Relaxed structures from a DFT study of an O vacancy holding one H in amorphous In-Ga-Zn oxide (In:Ga:Zn = 10:1:1)

They can include metastable forms and reference structures, such as a clean host or a free molecule. Learned potentials proposed many of the starting structures, and made any amorphous part.

A periodic cell (Ga6HIn60O104Zn6, charge +1), relaxed in HSE06:
177
Lattice="13.3139 0 0 0 13.3139 0 0 0 13.3139" pbc="T T T"
O 12.524 2.187 0.047
O 2.437 4.87 0.078
O 1.776 7.726 0.077
In 12.98 7.841 0.132
O 8.692 10.736 0.135
Zn 10.81 5.691 0.17
In 6.167 3.473 0.278
In 6.277 6.733 0.256
O 1.888 2.407 0.55
In 6.708 9.666 0.541
In 10.285 9.611 0.695
O 12.701 5.666 0.775
O 4.877 8.407 0.912
O 6.182 11.677 0.912
O 10.061 0.26 0.984
In 2.965 9.551 0.955
In 8.185 12.665 0.988
O 4.65 2.287 1.091
In 13.058 11.417 1.061
O 4.936 5.4 1.191
In 3.058 6.447 1.347
In 0.517 1.137 1.37
O 9.626 3.163 1.627
Ga 8.487 4.68 1.654
O 1.399 10.626 1.886
In 3.002 3.411 2.041
O 10 5.789 1.96
O 11.403 10.774 2.162
O 6.999 3.596 2.268
O 7.433 6.267 2.289
O 12.742 8.031 2.296
O 6.978 0.393 2.449
O 12.873 13.083 2.455
O 2.762 8.137 2.585
O 9.512 9.005 2.611
O 6.616 9.43 2.7
O 2.232 5.194 2.797
O 3.82 10.633 2.776
In 5.375 12.053 2.773
In 11.924 5.795 2.894
In 10.84 12.799 2.924
In 5.697 1.984 2.99
O 12.069 3.571 3.136
O 8.905 11.934 3.135
O 4.298 0.413 3.275
O 1.635 1.961 3.282
Ga 10.32 2.91 3.29
In 5.88 5.217 3.259
In 8.805 7.181 3.446
In 4.78 8.673 3.353
In 11.45 9.143 3.541
O 4.434 3.623 3.561
Ga 2.108 10.866 3.581
In 1.09 7.817 3.759
In 8.1 10.175 3.905
O 9.989 1.23 3.991
O 4.671 6.712 4.014
Ga 2.83 0.824 4.241
O 10.705 7.101 4.237
In 7.911 0.111 4.355
O 13.234 6.239 4.369
In 0.179 3.074 4.548
O 9.528 4.041 4.525
O 1.91 12.509 4.458
O 6.535 11.665 4.566
In 3.214 5.321 4.71
O 1.072 9.754 4.655
O 6.749 1.847 4.862
O 11.49 12.432 4.934
O 6.898 5.286 5.089
O 8.402 8.504 5.17
O 4.4 9.605 5.244
Zn 7.732 3.57 5.272
In 0.106 12.728 5.414
O 1.606 4.196 5.473
O 2.129 7.049 5.467
O 11.518 9.47 5.565
O 12.956 1.435 5.803
O 3.462 1.522 5.783
In 10.622 0.719 6.053
O 12.335 4.106 6.116
Ga 10.517 4.264 6.108
In 10.498 7.734 6.228
O 8.781 13.079 6.207
O 4.231 4.306 6.314
In 0.448 5.824 6.377
In 5.681 10.85 6.395
In 5.403 1.817 6.533
In 3.21 8.502 6.471
Zn 2.744 3.114 6.671
In 13.133 9.627 6.825
O 9.946 2.673 6.896
In 5.801 5.453 6.895
O 9.957 5.803 6.889
O 6.86 3.335 7.154
O 12.52 7.435 7.246
In 7.385 8.637 7.283
O 0.285 11.72 7.257
O 5.993 13.096 7.266
O 4.377 7.138 7.452
O 1.693 9.301 7.626
In 12.683 2.385 7.768
O 9.411 8.399 7.948
O 11.394 0.592 8.001
O 1.426 2.926 8.023
O 7.225 6.563 7.966
O 4.284 10.75 8.017
In 7.978 12.648 8.017
O 1.599 5.993 8.163
O 4.449 1.868 8.447
In 8.449 2.856 8.371
In 2.182 11.161 8.403
O 2.727 13.119 8.424
O 12.406 4.141 8.841
In 9.238 6.219 8.775
Zn 12.854 12.729 8.801
Ga 3.28 6.58 8.889
O 12.062 9.677 8.927
Zn 10.101 9.919 8.999
In 4.736 12.997 8.991
H 6.878 10.672 9.091
O 4.814 5.343 9.233
O 8.502 0.966 9.278
In 12.41 7.604 9.321
O 9.382 11.708 9.274
In 2.21 1.55 9.383
O 6.584 8.817 9.372
O 6.758 11.567 9.46
O 0.101 1.201 9.56
O 9.512 4.188 9.559
In 1.127 4.509 9.575
Zn 10.399 0.163 9.748
In 4.985 3.303 9.766
In 6.147 6.865 9.931
O 3.606 8.29 9.875
In 4.92 9.885 10.004
O 7.05 3.233 10.08
O 10.736 6.794 10.154
O 1.108 11.239 10.222
O 2.857 3.466 10.324
In 11.386 3.769 10.568
O 2.325 6.191 10.594
O 8.082 6.319 10.647
O 4.075 11.683 10.571
O 11.918 12.393 10.596
O 5.384 0.684 10.873
In 12.611 10.41 10.899
In 7.352 1.286 11.033
O 9.706 9.612 10.953
O 0.06 8.272 11.068
O 10.892 1.7 11.172
In 8.229 11.028 11.213
O 13.293 4.234 11.314
O 2.098 0.875 11.352
In 8.35 4.324 11.41
In 2.157 8.223 11.35
In 12.896 0.804 11.559
In 9.329 7.717 11.607
In 3.632 5.048 11.727
O 5.244 6.402 11.773
O 6.241 10.312 11.809
In 2.293 12.085 11.791
O 4.861 3.295 11.959
O 7.659 12.851 12.137
In 5.447 12.248 12.228
O 10.302 4.275 12.31
O 2.656 10.064 12.332
In 3.575 1.615 12.638
O 8.021 2.455 12.599
O 12.306 9.986 12.986
O 0.493 12.85 13.049
O 10.817 7.69 13.144
O 7.804 8.046 13.082
In 10.234 2.103 13.241
In 0.485 4.05 13.246
O 3.728 12.905 13.172
O 7.611 5.01 13.276

A periodic cell (Ga6HIn60O104Zn6, charge +1), relaxed in r2SCAN:
177
Lattice="13.3139 0 0 0 13.3139 0 0 0 13.3139" pbc="T T T"
O 12.565 2.2 0.124
O 2.473 4.865 0.104
O 1.842 7.783 0.097
Zn 10.862 5.651 0.239
In 13.025 7.85 0.183
O 8.723 10.741 0.164
In 6.223 3.465 0.287
In 6.364 6.766 0.304
In 6.674 9.724 0.443
O 1.916 2.389 0.55
O 12.754 5.682 0.837
O 6.152 11.732 0.771
O 4.911 8.441 0.912
In 10.17 9.468 0.856
O 10.108 0.246 0.974
In 2.968 9.573 0.99
In 8.198 12.701 0.955
O 4.673 2.303 1.095
In 13.005 11.38 1.108
O 4.945 5.43 1.196
In 0.554 1.106 1.428
In 3.056 6.473 1.356
O 9.646 3.138 1.652
Ga 8.55 4.709 1.671
O 1.355 10.57 1.941
In 3.019 3.444 2.022
O 10.052 5.765 2.016
O 11.343 10.677 2.241
O 7.053 3.629 2.294
O 7.457 6.357 2.252
O 6.985 0.39 2.428
O 12.715 7.991 2.402
O 12.878 13.034 2.511
O 2.788 8.139 2.644
O 6.498 9.728 2.638
In 5.443 12.001 2.729
O 2.207 5.221 2.825
O 9.354 8.919 2.826
O 3.807 10.652 2.832
In 10.836 12.752 2.949
In 5.698 1.977 2.979
In 11.933 5.8 2.98
O 8.885 11.961 3.107
O 4.325 0.377 3.241
O 12.141 3.562 3.152
In 5.896 5.24 3.179
O 1.663 1.944 3.273
Ga 10.397 2.879 3.287
In 4.809 8.68 3.374
O 4.463 3.663 3.559
In 11.343 9.059 3.647
Ga 2.1 10.887 3.605
In 8.561 7.03 3.858
In 1.104 7.846 3.854
In 8.018 10.244 3.933
O 10.032 1.207 4.011
O 4.745 6.701 4.07
Ga 2.886 0.816 4.246
In 7.927 0.166 4.364
O 10.553 7.053 4.37
O 9.635 4.03 4.528
O 1.93 12.529 4.469
In 0.233 3.003 4.584
O 13.127 6.361 4.554
O 6.566 11.734 4.633
In 3.249 5.33 4.71
O 6.814 1.97 4.814
O 1.191 9.777 4.794
O 7.171 5.559 4.938
O 11.497 12.318 4.962
Zn 7.834 3.686 5.175
O 7.992 8.635 5.33
O 4.651 9.453 5.315
In 0.121 12.665 5.438
O 1.665 4.184 5.482
O 2.196 7.059 5.526
O 3.498 1.661 5.714
O 11.559 9.343 5.675
O 12.957 1.369 5.824
In 10.639 0.623 6.08
O 12.386 4.024 6.148
Ga 10.563 4.13 6.16
In 5.088 11.296 6.21
H 4.339 12.857 6.16
O 8.803 12.953 6.186
O 4.371 4.266 6.278
In 10.795 7.496 6.382
In 5.421 2.198 6.473
In 0.547 5.756 6.45
In 3.242 8.56 6.604
Zn 2.766 3.14 6.765
In 5.89 5.55 6.779
O 9.957 2.556 6.932
O 9.966 5.657 6.931
In 13.153 9.608 6.932
O 7.002 3.649 7.003
In 7.525 8.397 7.317
O 0.324 11.688 7.308
O 12.635 7.274 7.408
O 4.485 7.097 7.451
O 6.533 0.966 7.824
In 12.66 2.34 7.805
O 3.937 10.277 7.767
O 1.575 9.119 7.875
O 11.412 0.484 8.028
O 1.388 2.926 8.043
O 7.277 6.431 8.045
O 9.537 8.234 7.964
In 7.934 12.677 8.019
O 1.794 5.848 8.153
O 6.152 11.573 8.169
In 8.313 2.694 8.312
O 4.176 2.086 8.358
O 2.8 13.078 8.4
In 2.152 11.11 8.502
In 9.285 6.067 8.835
In 4.848 13.265 8.843
O 12.424 4.149 8.852
Ga 3.372 6.565 8.918
Zn 12.857 12.644 8.875
O 12.035 9.63 8.95
Zn 10.077 9.823 8.991
O 6.753 8.8 9.173
O 9.028 11.414 9.279
O 8.712 0.897 9.41
In 2.191 1.518 9.365
O 4.788 5.336 9.401
In 12.504 7.575 9.456
O 0.088 1.143 9.558
O 9.482 4.055 9.566
In 1.15 4.5 9.63
In 5.138 10.033 9.578
Zn 10.504 0.336 9.837
In 4.955 3.268 9.818
O 3.919 8.246 9.928
O 7.032 3.202 10.042
In 6.124 6.926 9.975
O 10.827 6.641 10.228
O 0.993 11.291 10.268
O 4.143 11.698 10.371
O 2.81 3.438 10.474
In 11.389 3.87 10.59
O 2.337 6.277 10.62
O 11.808 12.394 10.65
O 8.11 6.337 10.674
O 5.383 0.781 10.806
In 7.401 1.285 11.016
O 9.999 9.578 11.027
In 12.455 10.381 10.98
O 11.012 1.769 11.225
O 0.137 8.316 11.154
In 2.304 8.299 11.333
In 8.422 10.976 11.28
O 2.028 0.872 11.356
In 8.343 4.307 11.407
O 13.284 4.357 11.363
In 12.966 0.805 11.609
In 9.441 7.668 11.627
O 6.388 10.37 11.554
In 3.679 5.109 11.737
O 5.32 6.439 11.847
In 2.309 12.088 11.76
O 4.896 3.333 11.987
In 5.458 12.245 12.075
O 7.7 12.836 12.08
O 2.756 10.116 12.341
O 10.3 4.288 12.352
In 3.565 1.667 12.603
O 8.027 2.452 12.616
O 7.878 8.129 13.066
O 12.293 9.94 13.07
O 0.506 12.82 13.108
O 3.766 12.937 13.066
O 10.839 7.646 13.234
In 10.298 2.117 13.264
In 0.506 4.048 13.284
O 7.662 5.026 13.296

A periodic cell (Ga6HIn60O104Zn6, charge +1), relaxed in HSE06:
177
Lattice="13.3139 0 0 0 13.3139 0 0 0 13.3139" pbc="T T T"
O 12.569 2.218 0.13
O 2.462 4.861 0.125
O 1.827 7.768 0.093
Zn 10.88 5.656 0.235
In 13.021 7.866 0.205
O 8.72 10.722 0.184
In 6.234 3.447 0.276
In 6.337 6.753 0.283
In 6.66 9.713 0.45
O 1.92 2.383 0.567
O 12.765 5.697 0.834
O 6.168 11.72 0.794
O 4.889 8.46 0.857
In 10.163 9.469 0.88
O 10.085 0.253 0.993
In 2.959 9.569 0.969
In 8.199 12.684 0.976
O 4.679 2.315 1.102
In 13.008 11.387 1.088
O 4.934 5.46 1.192
In 0.544 1.114 1.417
In 3.04 6.468 1.377
O 9.641 3.141 1.666
Ga 8.548 4.719 1.675
O 1.373 10.607 1.902
In 3.013 3.434 2.041
O 10.072 5.75 2.004
O 11.352 10.67 2.228
O 7.039 3.631 2.279
O 7.477 6.337 2.272
O 6.981 0.387 2.441
O 12.7 7.998 2.409
O 12.849 13.041 2.461
O 2.763 8.151 2.625
O 6.493 9.655 2.634
In 5.419 12.03 2.722
O 2.214 5.208 2.831
O 9.352 8.93 2.842
O 3.807 10.661 2.818
In 5.706 1.987 2.984
In 11.919 5.812 2.991
In 10.832 12.756 2.957
O 8.888 11.957 3.127
O 4.314 0.403 3.225
O 12.125 3.588 3.191
In 5.892 5.242 3.171
O 1.651 1.956 3.284
Ga 10.384 2.892 3.307
In 4.779 8.691 3.373
O 4.468 3.668 3.546
In 11.329 9.056 3.647
Ga 2.093 10.902 3.578
In 8.519 7.042 3.895
In 1.096 7.864 3.859
In 7.987 10.238 3.912
O 10.034 1.212 4.019
O 4.711 6.702 3.998
Ga 2.882 0.827 4.246
In 7.917 0.157 4.37
O 10.513 7.06 4.383
O 1.903 12.549 4.436
In 0.231 3.03 4.595
O 9.625 4.027 4.559
O 13.112 6.389 4.556
O 6.548 11.725 4.604
In 3.255 5.337 4.708
O 1.171 9.794 4.744
O 6.804 1.962 4.82
O 7.126 5.558 4.959
O 11.514 12.363 4.963
Zn 7.815 3.694 5.198
O 7.947 8.647 5.33
O 4.613 9.452 5.306
In 0.128 12.701 5.444
O 1.663 4.206 5.486
O 2.194 7.065 5.513
O 3.506 1.653 5.72
O 11.569 9.334 5.663
O 12.982 1.395 5.829
In 10.627 0.637 6.088
H 4.273 12.795 6.093
O 12.394 4.041 6.167
Ga 10.572 4.132 6.178
In 5.083 11.277 6.206
O 8.797 12.968 6.191
O 4.374 4.262 6.26
In 0.558 5.783 6.447
In 10.806 7.494 6.383
In 5.419 2.177 6.487
In 3.239 8.554 6.604
Zn 2.769 3.144 6.755
In 5.872 5.517 6.847
O 9.946 2.562 6.938
In 13.132 9.64 6.929
O 6.991 3.621 7.033
O 9.997 5.663 6.96
In 7.537 8.374 7.318
O 0.329 11.708 7.291
O 4.46 7.087 7.438
O 12.632 7.286 7.418
O 6.503 0.918 7.807
In 12.695 2.333 7.807
O 1.568 9.161 7.811
O 3.939 10.263 7.774
O 9.541 8.258 7.942
O 11.44 0.509 8.021
O 7.303 6.419 8.038
In 7.924 12.672 8.014
O 1.409 2.914 8.055
O 6.159 11.546 8.135
O 1.777 5.858 8.17
In 8.333 2.715 8.333
O 4.199 2.086 8.391
O 2.831 13.077 8.422
In 2.162 11.122 8.463
O 12.429 4.096 8.883
In 9.302 6.07 8.851
Ga 3.381 6.551 8.925
Zn 12.881 12.659 8.878
In 4.868 13.247 8.859
O 12.033 9.661 8.956
Zn 10.065 9.838 9.009
O 6.717 8.764 9.152
O 4.842 5.326 9.31
O 9.02 11.447 9.296
O 8.711 0.909 9.395
In 2.224 1.523 9.376
In 12.473 7.61 9.449
O 0.12 1.143 9.585
O 9.496 4.063 9.585
In 1.149 4.496 9.629
In 5.131 10.012 9.568
Zn 10.506 0.321 9.82
In 4.971 3.285 9.827
O 3.909 8.238 9.934
In 6.14 6.899 9.973
O 7.045 3.196 10.059
O 10.808 6.697 10.224
O 1.026 11.319 10.236
O 4.176 11.676 10.379
O 2.825 3.474 10.455
In 11.402 3.814 10.61
O 2.375 6.259 10.628
O 11.827 12.382 10.64
O 8.118 6.33 10.678
O 5.45 0.723 10.799
In 7.431 1.276 11.022
O 9.937 9.57 11.021
In 12.534 10.394 10.969
O 0.158 8.327 11.11
O 11.013 1.742 11.252
In 2.305 8.275 11.336
In 8.421 10.985 11.298
O 2.095 0.87 11.355
In 8.357 4.307 11.417
O 13.291 4.347 11.365
In 12.961 0.784 11.607
In 9.416 7.681 11.641
O 6.405 10.377 11.562
In 2.355 12.086 11.727
In 3.659 5.072 11.769
O 5.327 6.359 11.817
O 4.887 3.293 11.992
In 5.492 12.237 12.076
O 7.731 12.839 12.107
O 10.309 4.282 12.35
O 2.701 10.107 12.33
O 8.033 2.456 12.61
In 3.573 1.639 12.652
O 12.334 9.945 13.044
O 7.832 8.11 13.06
O 0.505 12.837 13.09
O 3.799 12.912 13.057
O 10.828 7.673 13.237
In 10.298 2.114 13.29
In 0.504 4.057 13.284
O 7.652 5.018 13.297
